Relaxed crystal structures

Zr6CN3 (R3), relaxed in r2SCAN:
{"group": "R3", "cell": {"a": 5.675, "c": 15.818}, "sites": [["Zr", "9b", 0.0003, 0.674, 0], ["Zr", "9b", 0.0043, 0.3251, 0.4993], ["C", "3a", 0, 0, 0.0893], ["N", "3a", 0, 0, 0.4106], ["N", "3a", 0, 0, 0.588], ["N", "3a", 0, 0, 0.911]]}

Ti3Sn2C2 (R-3m), relaxed in r2SCAN:
{"group": "R-3m", "cell": {"a": 3.179, "c": 35.551}, "sites": [["Ti", "3a", 0, 0, 0], ["Ti", "6c", 0, 0, 0.3982], ["Sn", "6c", 0, 0, 0.1297], ["C", "6c", 0, 0, 0.2975]]}

Zr3C2As2 (R-3m), relaxed in r2SCAN:
{"group": "R-3m", "cell": {"a": 3.379, "c": 33.555}, "sites": [["Zr", "3a", 0, 0, 0], ["Zr", "6c", 0, 0, 0.4104], ["As", "6c", 0, 0, 0.1397], ["C", "6c", 0, 0, 0.2918]]}

Zr3C2As2 (R-3m), relaxed in PBEsol:
{"group": "R-3m", "cell": {"a": 3.336, "c": 33.519}, "sites": [["Zr", "3a", 0, 0, 0], ["Zr", "6c", 0, 0, 0.4101], ["As", "6c", 0, 0, 0.1391], ["C", "6c", 0, 0, 0.2921]]}

Zr9C6As4 (R-3m), relaxed in r2SCAN:
{"group": "R-3m", "cell": {"a": 3.416, "c": 87.448}, "sites": [["Zr", "3a", 0, 0, 0], ["Zr", "6c", 0, 0, 0.3038], ["Zr", "6c", 0, 0, 0.2599], ["Zr", "6c", 0, 0, 0.103], ["Zr", "6c", 0, 0, 0.4657], ["As", "6c", 0, 0, 0.0516], ["As", "6c", 0, 0, 0.1563], ["C", "6c", 0, 0, 0.3492], ["C", "6c", 0, 0, 0.4205], ["C", "6c", 0, 0, 0.2144]]}

Zr9Sn2C6Sb2 (P2/m), relaxed in r2SCAN:
{"group": "P2/m", "cell": {"a": 5.857, "b": 3.394, "c": 32.332, "beta": 93.66}, "sites": [["Zr", "1a", 0, 0, 0], ["Zr", "1e", 0.5, 0.5, 0], ["C", "2m", 0.3491, 0, 0.0432], ["C", "2n", 0.848, 0.5, 0.0433], ["Zr", "2m", 0.6947, 0, 0.0796], ["Zr", "2n", 0.1949, 0.5, 0.0795], ["Sn", "2m", 0.0561, 0, 0.1532], ["Sb", "2n", 0.5526, 0.5, 0.1532], ["Zr", "2m", 0.7468, 0, 0.2266], ["Zr", "2n", 0.247, 0.5, 0.2269], ["C", "2m", 0.4269, 0, 0.2633], ["C", "2n", 0.9254, 0.5, 0.263], ["Zr", "2m", 0.1076, 0, 0.3063], ["Zr", "2n", 0.6086, 0.5, 0.3063], ["C", "2m", 0.7911, 0, 0.3497], ["C", "2n", 0.2889, 0.5, 0.3495], ["Zr", "2m", 0.4684, 0, 0.3857], ["Zr", "2n", 0.9693, 0.5, 0.3867], ["Sb", "2m", 0.1713, 0, 0.458], ["Sn", "2n", 0.654, 0.5, 0.4615]]}

Zr9C3As4N3 (R3m), relaxed in r2SCAN:
{"group": "R3m", "cell": {"a": 3.398, "c": 86.265}, "sites": [["Zr", "3a", 0, 0, 0], ["C", "3a", 0, 0, 0.3491], ["Zr", "3a", 0, 0, 0.6961], ["As", "3a", 0, 0, 0.0521], ["Zr", "3a", 0, 0, 0.7406], ["N", "3a", 0, 0, 0.4208], ["Zr", "3a", 0, 0, 0.1029], ["C", "3a", 0, 0, 0.7854], ["Zr", "3a", 0, 0, 0.4658], ["As", "3a", 0, 0, 0.1566], ["N", "3a", 0, 0, 0.651], ["Zr", "3a", 0, 0, 0.3044], ["As", "3a", 0, 0, 0.9491], ["Zr", "3a", 0, 0, 0.26], ["C", "3a", 0, 0, 0.5793], ["Zr", "3a", 0, 0, 0.8971], ["N", "3a", 0, 0, 0.2147], ["Zr", "3a", 0, 0, 0.5346], ["As", "3a", 0, 0, 0.8446]]}

Zr9C6As4 (P-3m1), relaxed in r2SCAN:
{"group": "P-3m1", "cell": {"a": 3.435, "c": 29.155}, "sites": [["Zr", "1a", 0, 0, 0], ["C", "2d", "1/3", "2/3", 0.0476], ["Zr", "2d", "2/3", "1/3", 0.0884], ["As", "2c", 0, 0, 0.1541], ["Zr", "2d", "2/3", "1/3", 0.2194], ["C", "2d", "1/3", "2/3", 0.2606], ["Zr", "2c", 0, 0, 0.3078], ["C", "2d", "2/3", "1/3", 0.3556], ["Zr", "2d", "1/3", "2/3", 0.3962], ["As", "2c", 0, 0, 0.4613]]}

Zr10C5As6 (R-3m), relaxed in r2SCAN:
{"group": "R-3m", "cell": {"a": 3.49, "c": 100.404}, "sites": [["C", "3a", 0, 0, 0], ["Zr", "6c", 0, 0, 0.3208], ["As", "6c", 0, 0, 0.3645], ["Zr", "6c", 0, 0, 0.2836], ["C", "6c", 0, 0, 0.0623], ["Zr", "6c", 0, 0, 0.4081], ["As", "6c", 0, 0, 0.2398], ["Zr", "6c", 0, 0, 0.4453], ["C", "6c", 0, 0, 0.1246], ["Zr", "6c", 0, 0, 0.1964], ["As", "6c", 0, 0, 0.4887]]}

Zr9C6As4 (C2/m), relaxed in r2SCAN:
{"group": "C2/m", "cell": {"a": 17.693, "b": 3.412, "c": 30.702, "beta": 83.72}, "sites": [["Zr", "2a", 0, 0, 0], ["Zr", "4i", 0.3334, 0, 0], ["C", "4i", 0.2136, 0, 0.0457], ["C", "4i", 0.547, 0, 0.0456], ["C", "4i", 0.8802, 0, 0.0456], ["Zr", "4i", 0.095, 0, 0.0848], ["Zr", "4i", 0.4283, 0, 0.0847], ["Zr", "4i", 0.7617, 0, 0.0848], ["As", "4i", 0.9717, 0, 0.148], ["As", "4i", 0.3052, 0, 0.148], ["As", "4i", 0.6384, 0, 0.1481], ["Zr", "4i", 0.0709, 0, 0.2109], ["Zr", "4i", 0.4045, 0, 0.2111], ["Zr", "4i", 0.738, 0, 0.211], ["C", "4i", 0.1747, 0, 0.25], ["C", "4i", 0.508, 0, 0.2505], ["C", "4i", 0.8417, 0, 0.2502], ["Zr", "4i", 0.9434, 0, 0.2963], ["Zr", "4i", 0.2781, 0, 0.2959], ["Zr", "4i", 0.6098, 0, 0.2953], ["C", "4i", 0.0463, 0, 0.3419], ["C", "4i", 0.38, 0, 0.3424], ["C", "4i", 0.7136, 0, 0.3403], ["Zr", "4i", 0.151, 0, 0.3781], ["Zr", "4i", 0.4815, 0, 0.3815], ["Zr", "4i", 0.8157, 0, 0.3819], ["As", "4i", 0.9185, 0, 0.4468], ["As", "4i", 0.2404, 0, 0.452], ["As", "4i", 0.6384, 0, 0.4542]]}

Zr9C6As4 (R-3m), relaxed in r2SCAN:
{"group": "R-3m", "cell": {"a": 3.496, "c": 85.632}, "sites": [["Zr", "3a", 0, 0, 0], ["C", "6c", 0, 0, 0.3494], ["Zr", "6c", 0, 0, 0.3035], ["As", "6c", 0, 0, 0.0519], ["Zr", "6c", 0, 0, 0.2598], ["C", "6c", 0, 0, 0.4216], ["Zr", "6c", 0, 0, 0.1029], ["As", "6c", 0, 0, 0.2084], ["Zr", "6c", 0, 0, 0.147], ["C", "6c", 0, 0, 0.492]]}

Zr9C6As4 (C2/m), relaxed in r2SCAN:
{"group": "C2/m", "cell": {"a": 6.145, "b": 3.491, "c": 27.93, "beta": 92.51}, "sites": [["Zr", "2a", 0, 0, 0], ["C", "4i", 0.344, 0, 0.0493], ["Zr", "4i", 0.6861, 0, 0.0913], ["As", "4i", 0.0306, 0, 0.1585], ["Zr", "4i", 0.7122, 0, 0.2248], ["C", "4i", 0.3875, 0, 0.2694], ["Zr", "4i", 0.0625, 0, 0.3149], ["As", "4i", 0.7442, 0, 0.3807], ["Zr", "4i", 0.0996, 0, 0.4483], ["C", "4i", 0.4169, 0, 0.4836]]}
